Relaxed structures: Pnnm InS(101) on I-42m Cu2ZnSiTe4(103)

2 cells of InS(101) on 2 of Cu2ZnSiTe4(103), with [10-1] along [010]; the film is strained by +0.1% and −0.5% in the plane and +0.0% along its normal. The learned potential PET-MAD placed the film on the substrate, for up to three pairs of terminations. DFT then relaxed up to 6 Å on each side of the interface, with the rest of the substrate held and the rest of the film rigid, and the same atoms of each slab alone.

The interface (28 Cu, 64 In, 64 S, 14 Si, 56 Te and 14 Zn atoms), relaxed in r2SCAN+rVV10:
240
Lattice="5.952 0 0 0 21.4279 0 0 0 60.48" pbc="T T F"
Te 1.497 1.94 7.422
Te 4.473 12.654 7.422
Te 4.434 8.524 8.007
Te 1.458 19.238 8.007
Si 0.513 0.008 8.482
Si 3.489 10.722 8.482
Te 4.712 4.541 8.958
Te 1.736 15.255 8.958
Cu 3.385 6.648 9.282
Cu 0.409 17.362 9.282
Zn 3.067 2.552 9.461
Zn 0.091 13.266 9.461
Te 4.45 0.246 9.921
Te 1.474 10.96 9.921
Cu 5.76 8.975 10.168
Cu 2.784 19.688 10.168
Te 1.369 6.98 10.701
Te 4.345 17.694 10.701
Si 0.005 4.864 11.114
Si 2.981 15.578 11.114
Te 1.468 2.835 11.598
Te 4.444 13.549 11.598
Cu 5.948 0.776 11.93
Cu 2.972 11.49 11.93
Te 4.486 9.479 12.351
Te 1.51 20.193 12.351
Zn 2.976 7.342 12.773
Zn 0 18.056 12.773
Te 4.512 5.213 13.204
Te 1.536 15.927 13.204
Cu 2.976 3.225 13.596
Cu 0 13.939 13.596
Te 4.416 1.158 13.934
Te 1.44 11.871 13.934
Si 0 9.822 14.418
Si 2.976 20.536 14.418
Te 1.44 7.773 14.902
Te 4.416 18.487 14.902
Cu 0 5.705 15.241
Cu 2.976 16.419 15.241
Te 1.536 3.717 15.632
Te 4.512 14.431 15.632
Zn 0 1.588 16.063
Zn 2.976 12.302 16.063
Te 4.512 10.173 16.494
Te 1.536 20.887 16.494
Cu 2.976 8.185 16.886
Cu 0 18.899 16.886
Te 4.416 6.118 17.224
Te 1.44 16.831 17.224
Si 2.976 4.068 17.709
Si 0 14.782 17.709
Te 4.416 2.019 18.192
Te 1.44 12.733 18.192
Cu 0 10.665 18.531
Cu 2.976 21.379 18.531
Te 1.536 8.677 18.923
Te 4.512 19.391 18.923
Zn 0 6.548 19.354
Zn 2.976 17.262 19.354
Te 1.536 4.419 19.785
Te 4.512 15.133 19.785
Cu 0 2.431 20.176
Cu 2.976 13.145 20.176
Te 1.44 0.363 20.515
Te 4.416 11.077 20.515
Si 2.976 9.028 20.999
Si 0 19.742 20.999
Te 4.416 6.979 21.483
Te 1.44 17.693 21.483
Cu 2.976 4.911 21.821
Cu 0 15.625 21.821
Te 4.512 2.923 22.213
Te 1.536 13.637 22.213
Zn 2.976 0.794 22.644
Zn 0 11.508 22.644
Te 1.536 9.379 23.075
Te 4.512 20.093 23.075
Cu 0 7.391 23.467
Cu 2.976 18.105 23.467
Te 1.44 5.323 23.805
Te 4.416 16.037 23.805
Si 0 3.274 24.289
Si 2.976 13.988 24.289
Te 1.48 1.256 24.799
Te 4.427 11.961 24.78
Cu 2.997 9.892 25.099
Cu 0.012 20.628 25.109
Te 4.505 7.859 25.484
Te 1.53 18.598 25.451
Zn 0.01 16.482 25.916
Zn 3.004 5.708 25.953
Te 1.442 14.311 26.334
Te 4.532 3.585 26.417
Cu 2.859 1.672 26.929
Cu 5.746 12.388 26.933
Te 1.357 10.34 26.994
Te 4.385 21.024 27.068
Si 0.102 8.176 27.487
Si 3.045 18.88 27.48
Cu 3.264 14.774 27.931
Cu 0.414 3.953 28.095
Te 4.523 16.901 28.088
Te 1.569 6.181 28.154
Zn 3.405 10.745 28.51
Zn 0.513 21.258 28.636
Te 1.655 2.067 29.148
Te 4.439 12.966 29.128
Te 4.752 8.778 29.532
Te 1.788 19.214 29.61
Cu 0.281 17.215 30.016
Cu 2.886 7.142 30.066
S 5.886 15.76 31.649
In 2.884 2.068 32.011
In 3.313 12.832 31.984
S 5.673 4.926 32.093
S 5.445 1.643 32.29
S 2.727 7.04 32.256
S 2.718 10.364 32.263
In 0.175 9.845 32.44
S 5.772 12.344 32.428
S 2.482 21.066 32.511
S 2.734 17.762 32.622
In 5.909 20.64 32.582
In 2.125 4.661 32.675
In 2.256 15.354 32.67
In 5.197 17.95 32.671
In 5.23 7.211 32.766
In 5.745 2.095 34.826
In 2.881 9.913 34.844
In 5.881 12.748 34.933
In 2.75 20.669 35.044
S 2.448 4.934 35.239
S 5.526 17.654 35.186
S 2.317 1.703 35.342
S 5.44 7.05 35.321
S 5.386 10.295 35.318
S 2.426 12.338 35.317
S 2.459 15.496 35.305
S 5.319 21.05 35.287
In 2.124 17.985 35.492
In 4.962 4.614 35.628
In 2.026 7.37 35.641
In 4.979 15.255 35.678
In 2.521 1.998 37.863
In 5.497 9.92 37.865
In 2.521 12.712 37.863
In 5.497 20.634 37.865
S 5.14 4.905 38.182
S 2.165 7.012 38.18
S 5.14 15.619 38.182
S 2.165 17.726 38.18
S 5.031 1.655 38.286
S 2.057 10.262 38.283
S 5.031 12.368 38.286
S 2.057 20.976 38.283
In 1.697 4.558 38.605
In 4.677 7.359 38.598
In 1.697 15.272 38.605
In 4.677 18.073 38.598
In 5.123 1.998 40.829
In 2.146 9.92 40.831
In 5.123 12.712 40.829
In 2.146 20.634 40.831
S 1.79 4.905 41.148
S 4.767 7.012 41.146
S 1.79 15.619 41.148
S 4.767 17.726 41.146
S 4.659 10.262 41.249
S 4.659 20.976 41.249
S 1.68 1.655 41.252
S 1.68 12.368 41.252
In 4.299 4.558 41.572
In 1.326 7.359 41.565
In 4.299 15.272 41.572
In 1.326 18.073 41.565
In 1.772 1.998 43.796
In 4.748 9.92 43.797
In 1.772 12.712 43.796
In 4.748 20.634 43.797
S 4.391 4.905 44.114
S 1.416 7.012 44.112
S 4.391 15.619 44.114
S 1.416 17.726 44.112
S 4.282 1.655 44.218
S 1.308 10.262 44.215
S 4.282 12.368 44.218
S 1.308 20.976 44.215
In 0.948 4.558 44.538
In 3.928 7.359 44.531
In 0.948 15.272 44.538
In 3.928 18.073 44.531
In 4.374 1.998 46.762
In 1.397 9.92 46.764
In 4.374 12.712 46.762
In 1.397 20.634 46.764
S 1.041 4.905 47.081
S 4.018 7.012 47.079
S 1.041 15.619 47.081
S 4.018 17.726 47.079
S 0.931 1.655 47.185
S 3.91 10.262 47.182
S 0.931 12.368 47.185
S 3.91 20.976 47.182
In 3.55 4.558 47.504
In 0.577 7.359 47.497
In 3.55 15.272 47.504
In 0.577 18.073 47.497
In 1.112 1.928 49.77
In 4.083 9.999 49.777
In 1.112 12.642 49.77
In 4.083 20.713 49.777
S 3.651 1.721 50.055
S 3.747 4.94 50.062
S 0.768 6.983 50.059
S 0.672 10.206 50.057
S 3.651 12.435 50.055
S 3.747 15.654 50.062
S 0.768 17.697 50.059
S 0.672 20.92 50.057
In 0.345 4.499 50.43
In 3.322 7.421 50.421
In 0.345 15.213 50.43
In 3.322 18.135 50.421
In 4.023 1.827 52.655
In 1.038 10.091 52.654
In 4.023 12.541 52.655
In 1.038 20.805 52.654
In 3.172 4.489 52.825
In 0.201 7.423 52.83
In 3.172 15.203 52.825
In 0.201 18.137 52.83
S 0.521 1.719 53.049
S 0.636 4.951 52.965
S 3.618 6.964 52.958
S 3.496 10.194 53.016
S 0.521 12.433 53.049
S 0.636 15.665 52.965
S 3.618 17.678 52.958
S 3.496 20.908 53.016

The strained slab of Pnnm InS(101) alone (64 In and 64 S atoms), relaxed in r2SCAN+rVV10:
128
Lattice="5.952 0 0 0 21.4279 0 0 0 34.56" pbc="T T F"
S 5.458 1.599 6.991
S 5.564 4.848 6.969
S 2.588 7.072 6.965
S 2.483 10.321 6.993
S 5.459 12.314 6.992
S 5.564 15.561 6.968
S 2.587 17.787 6.965
S 2.482 21.033 6.992
In 2.941 2.07 7.165
In 5.918 9.849 7.167
In 2.942 12.786 7.165
In 5.917 20.562 7.167
In 2.067 4.721 7.331
In 5.042 7.199 7.331
In 2.067 15.436 7.331
In 5.041 17.912 7.331
In 5.769 2.068 9.522
In 2.793 9.851 9.523
In 5.769 12.784 9.522
In 2.792 20.566 9.523
S 2.355 1.615 9.896
S 2.439 4.845 9.921
S 5.415 7.074 9.923
S 5.331 10.309 9.897
S 2.355 12.328 9.896
S 2.439 15.56 9.922
S 5.414 17.79 9.923
S 5.33 21.02 9.897
In 4.983 4.632 10.183
In 2.007 7.287 10.182
In 4.983 15.348 10.183
In 2.006 18.001 10.182
In 2.539 2.002 12.461
In 5.514 9.924 12.463
In 2.539 12.716 12.461
In 5.514 20.638 12.463
S 5.158 4.909 12.78
S 2.183 7.016 12.777
S 5.158 15.623 12.78
S 2.183 17.73 12.777
S 5.048 1.658 12.883
S 2.075 10.266 12.881
S 5.048 12.372 12.883
S 2.075 20.98 12.881
In 1.715 4.561 13.203
In 4.695 7.363 13.196
In 1.715 15.275 13.203
In 4.695 18.077 13.196
In 5.141 2.002 15.427
In 2.164 9.924 15.429
In 5.141 12.716 15.427
In 2.164 20.638 15.429
S 1.808 4.909 15.746
S 4.785 7.016 15.744
S 1.808 15.623 15.746
S 4.785 17.73 15.744
S 1.698 1.658 15.85
S 4.677 10.266 15.847
S 1.698 12.372 15.85
S 4.677 20.98 15.847
In 4.317 4.561 16.169
In 1.344 7.363 16.162
In 4.317 15.275 16.169
In 1.344 18.077 16.162
In 1.79 2.002 18.393
In 4.766 9.924 18.395
In 1.79 12.716 18.393
In 4.766 20.638 18.395
S 4.409 4.909 18.712
S 1.434 7.016 18.71
S 4.409 15.623 18.712
S 1.434 17.73 18.71
S 4.3 1.658 18.816
S 1.326 10.266 18.813
S 4.3 12.372 18.816
S 1.326 20.98 18.813
In 0.966 4.561 19.136
In 3.946 7.363 19.128
In 0.966 15.275 19.136
In 3.946 18.077 19.128
In 4.392 2.002 21.36
In 1.415 9.924 21.361
In 4.392 12.716 21.36
In 1.415 20.638 21.361
S 1.058 4.909 21.678
S 4.035 7.016 21.676
S 1.058 15.623 21.678
S 4.035 17.73 21.676
S 0.949 1.658 21.782
S 3.928 10.266 21.779
S 0.949 12.372 21.782
S 3.928 20.98 21.779
In 3.568 4.561 22.102
In 0.595 7.363 22.095
In 3.568 15.275 22.102
In 0.595 18.077 22.095
In 1.13 1.932 24.367
In 4.1 10.002 24.374
In 1.13 12.646 24.367
In 4.1 20.716 24.374
S 3.668 1.724 24.652
S 3.764 4.944 24.659
S 0.786 6.987 24.657
S 0.69 10.21 24.655
S 3.668 12.439 24.652
S 3.764 15.658 24.659
S 0.786 17.7 24.657
S 0.69 20.924 24.655
In 0.363 4.503 25.027
In 3.34 7.425 25.018
In 0.363 15.217 25.027
In 3.34 18.139 25.018
In 4.041 1.831 27.253
In 1.056 10.095 27.251
In 4.041 12.544 27.253
In 1.056 20.809 27.251
In 3.19 4.493 27.423
In 0.218 7.427 27.427
In 3.19 15.207 27.423
In 0.218 18.141 27.427
S 0.539 1.723 27.646
S 0.653 4.955 27.562
S 3.636 6.968 27.556
S 3.514 10.198 27.614
S 0.539 12.437 27.646
S 0.653 15.669 27.562
S 3.636 17.682 27.556
S 3.514 20.912 27.614

The interface (28 Cu, 64 In, 64 S, 14 Si, 56 Te and 14 Zn atoms), relaxed in r2SCAN+rVV10:
240
Lattice="5.952 0 0 0 21.4279 0 0 0 60.48" pbc="T T F"
Te 1.929 10.177 7.44
Te 4.905 20.891 7.44
Te 1.779 5.977 7.878
Te 4.755 16.691 7.878
Cu 3.163 0.983 8.133
Cu 0.187 11.697 8.133
Zn 0.616 8.129 8.526
Zn 3.592 18.843 8.526
Te 1.34 2.143 9.204
Te 4.316 12.857 9.204
Cu 0.367 4.568 9.286
Cu 3.343 15.282 9.286
Si 3.092 10.651 9.633
Si 0.116 21.365 9.633
Te 4.432 8.517 10.076
Te 1.456 19.231 10.076
Cu 2.692 6.523 10.199
Cu 5.668 17.237 10.199
Te 4.421 4.61 10.879
Te 1.445 15.324 10.879
Zn 3.01 2.4 11.259
Zn 0.034 13.114 11.259
Te 4.522 0.25 11.666
Te 1.546 10.964 11.666
Cu 0.004 8.958 12.068
Cu 2.98 19.672 12.068
Te 1.455 6.899 12.425
Te 4.431 17.613 12.425
Si 0 4.862 12.9
Si 2.976 15.576 12.9
Te 1.44 2.813 13.384
Te 4.416 13.527 13.384
Cu 0 0.745 13.723
Cu 2.976 11.459 13.723
Te 4.512 9.471 14.114
Te 1.536 20.185 14.114
Zn 2.976 7.342 14.545
Zn 0 18.056 14.545
Te 4.512 5.213 14.976
Te 1.536 15.927 14.976
Cu 2.976 3.225 15.368
Cu 0 13.939 15.368
Te 4.416 1.158 15.707
Te 1.44 11.871 15.707
Si 0 9.822 16.191
Si 2.976 20.536 16.191
Te 1.44 7.773 16.674
Te 4.416 18.487 16.674
Cu 0 5.705 17.013
Cu 2.976 16.419 17.013
Te 1.536 3.717 17.405
Te 4.512 14.431 17.405
Zn 0 1.588 17.836
Zn 2.976 12.302 17.836
Te 4.512 10.173 18.267
Te 1.536 20.887 18.267
Cu 2.976 8.185 18.658
Cu 0 18.899 18.658
Te 4.416 6.118 18.997
Te 1.44 16.831 18.997
Si 2.976 4.068 19.481
Si 0 14.782 19.481
Te 4.416 2.019 19.965
Te 1.44 12.733 19.965
Cu 0 10.665 20.303
Cu 2.976 21.379 20.303
Te 1.536 8.677 20.695
Te 4.512 19.391 20.695
Zn 0 6.548 21.126
Zn 2.976 17.262 21.126
Te 1.536 4.419 21.557
Te 4.512 15.133 21.557
Cu 0 2.431 21.949
Cu 2.976 13.145 21.949
Te 1.44 0.363 22.287
Te 4.416 11.077 22.287
Si 2.976 9.028 22.771
Si 0 19.742 22.771
Te 4.416 6.979 23.255
Te 1.44 17.693 23.255
Cu 2.976 4.911 23.594
Cu 0 15.625 23.594
Te 4.512 2.923 23.985
Te 1.536 13.637 23.985
Zn 2.991 0.789 24.403
Zn 5.904 11.537 24.477
Te 4.5 20.077 24.832
Te 1.543 9.415 24.878
Cu 0.025 7.416 25.195
Cu 3.005 18.041 25.243
Te 1.434 5.335 25.515
Te 4.45 15.989 25.65
Si 0.018 3.285 26.056
Si 2.92 13.974 26.16
Te 1.478 1.228 26.52
Te 4.362 11.882 26.624
Cu 0.04 20.56 26.799
Cu 2.877 9.822 27.059
Te 4.485 7.846 27.193
Te 1.574 18.616 27.273
Zn 3.109 5.673 27.562
Zn 0.103 16.445 27.836
Cu 3.433 1.505 28.007
Te 4.696 3.663 28.193
Cu 0.329 12.128 28.248
Te 1.639 14.294 28.328
Te 4.723 21.039 28.919
Te 1.356 9.985 29.115
Si 5.866 7.826 29.358
Si 2.991 19.249 29.357
Te 1.369 5.748 29.472
Te 4.152 16.972 29.621
In 2.085 20.451 31.781
In 4.949 7.02 31.867
S 4.649 12.699 31.889
S 4.706 1.979 32.099
In 2.034 9.921 32.141
S 1.568 7.435 32.341
S 4.533 9.481 32.317
S 1.592 14.86 32.254
In 5.037 17.637 32.361
S 1.582 18.016 32.395
S 4.594 20.098 32.368
S 1.725 4.082 32.455
In 1.185 1.649 32.574
In 4.234 4.341 32.612
In 1.068 12.482 32.637
In 4.045 14.903 32.692
In 4.738 9.771 34.837
In 1.766 6.971 34.885
In 1.77 17.675 34.919
In 4.765 20.515 34.868
S 1.453 1.848 35.184
S 4.464 4.103 35.179
S 4.298 7.33 35.246
S 1.313 9.429 35.245
S 1.382 12.631 35.223
S 4.387 14.76 35.222
S 4.313 18.025 35.231
S 1.338 20.118 35.263
In 1.063 4.319 35.425
In 3.99 1.661 35.513
In 0.992 15.077 35.511
In 3.916 12.311 35.57
In 4.457 6.967 37.78
In 1.482 9.759 37.778
In 4.457 17.681 37.78
In 1.482 20.473 37.778
S 4.101 1.952 38.097
S 1.125 4.059 38.095
S 4.101 12.666 38.097
S 1.125 14.772 38.095
S 1.018 7.309 38.198
S 3.991 9.415 38.201
S 1.018 18.023 38.198
S 3.991 20.129 38.201
In 0.657 1.604 38.52
In 3.637 4.406 38.513
In 0.657 12.318 38.52
In 3.637 15.12 38.513
In 1.107 6.967 40.746
In 4.083 9.759 40.744
In 1.107 17.681 40.746
In 4.083 20.473 40.744
S 0.75 1.952 41.063
S 3.727 4.059 41.061
S 0.75 12.666 41.063
S 3.727 14.772 41.061
S 3.619 7.309 41.164
S 0.641 9.415 41.167
S 3.619 18.023 41.164
S 0.641 20.129 41.167
In 3.259 1.604 41.487
In 0.287 4.406 41.48
In 3.259 12.318 41.487
In 0.287 15.12 41.48
In 3.708 6.967 43.712
In 0.733 9.759 43.711
In 3.708 17.681 43.712
In 0.733 20.473 43.711
S 3.352 1.952 44.029
S 0.377 4.059 44.027
S 3.352 12.666 44.029
S 0.377 14.772 44.027
S 0.269 7.309 44.131
S 3.242 9.415 44.133
S 0.269 18.023 44.131
S 3.242 20.129 44.133
In 2.888 4.406 44.446
In 2.888 15.12 44.446
In 5.861 1.604 44.453
In 5.861 12.318 44.453
In 0.358 6.967 46.679
In 3.334 9.759 46.677
In 0.358 17.681 46.679
In 3.334 20.473 46.677
S 0.001 1.952 46.996
S 2.978 4.059 46.994
S 0.001 12.666 46.996
S 2.978 14.772 46.994
S 2.87 7.309 47.097
S 5.844 9.415 47.1
S 2.87 18.023 47.097
S 5.844 20.129 47.1
In 2.51 1.604 47.419
In 5.49 4.406 47.412
In 2.51 12.318 47.419
In 5.49 15.12 47.412
In 3.043 7.045 49.692
In 0.073 9.689 49.685
In 3.043 17.759 49.692
In 0.073 20.403 49.685
S 2.707 1.987 49.977
S 5.68 4.029 49.974
S 5.584 7.253 49.972
S 2.611 9.481 49.97
S 2.707 12.701 49.977
S 5.68 14.743 49.974
S 5.584 17.967 49.972
S 2.611 20.195 49.97
In 5.258 1.546 50.345
In 2.282 4.468 50.336
In 5.258 12.26 50.345
In 2.282 15.181 50.336
In 5.951 7.137 52.569
In 2.983 9.587 52.57
In 5.951 17.851 52.569
In 2.983 20.301 52.57
In 2.133 1.536 52.74
In 5.113 4.47 52.745
In 2.133 12.25 52.74
In 5.113 15.184 52.745
S 5.548 1.997 52.88
S 2.578 4.011 52.873
S 2.457 7.241 52.931
S 5.548 12.711 52.88
S 2.578 14.725 52.873
S 2.457 17.954 52.931
S 5.433 9.48 52.964
S 5.433 20.194 52.964
